Relaxed structures: P-3m1 La2O3(0001) on P-3m1 La2O2Se(0001)

1 cell of La2O3(0001) on 1 of La2O2Se(0001), with [1-210] along [11-20]; the film is strained by +3.8% and +3.8% in the plane and −5.1% along its normal. The learned potential PET-MAD placed the film on the substrate, for up to three pairs of terminations. DFT then relaxed up to 6 Å on each side of the interface, with the rest of the substrate held and the rest of the film rigid, and the same atoms of each slab alone.

The interface (12 La, 15 O and 3 Se atoms), relaxed in r2SCAN+rVV10:
30
Lattice="4.074 0 0 -2.037 3.5282 0 0 0 50.4" pbc="T T F"
O -0.002 2.351 6.757
La 2.034 1.176 7.301
Se -0.001 0.003 9.381
La 0 2.352 11.455
O 2.037 1.176 12.085
O 0 2.352 13.855
La 2.037 1.176 14.485
Se 0 0 16.546
La 0 2.352 18.607
O 2.037 1.176 19.238
O 0 2.352 21.008
La 2.034 1.176 21.637
Se 4.071 0 23.698
La -0.003 2.352 25.757
O 2.035 1.177 26.38
O -0.002 2.353 28.154
La 2.035 1.177 28.757
O 4.07 0.001 30.157
La 0 2.352 31.556
O 2.035 1.177 32.153
O -0.001 2.352 33.93
La 2.035 1.177 34.526
O 2.036 3.527 35.928
La -0.002 2.353 37.329
O 2.035 1.176 37.926
O -0.001 2.356 39.689
La 2.038 1.174 40.299
O -0.004 0.011 41.673
La 0.006 2.35 43.12
O 2.04 1.177 43.646

The strained slab of P-3m1 La2O3(0001) alone (6 La and 9 O atoms), relaxed in r2SCAN+rVV10:
15
Lattice="4.074 0 0 -2.037 3.5282 0 0 0 28.8" pbc="T T F"
O -0.001 2.35 6.742
La 2.006 1.17 7.251
O 0.026 0.005 8.653
La -0.008 2.351 10.026
O 2.039 1.178 10.617
O -0.002 2.354 12.407
La 2.035 1.178 13.003
O 4.073 0 14.405
La -0.002 2.354 15.806
O 2.035 1.177 16.403
O -0.002 2.357 18.166
La 2.037 1.176 18.776
O -0.005 0.012 20.15
La 0.005 2.351 21.597
O 2.039 1.179 22.123
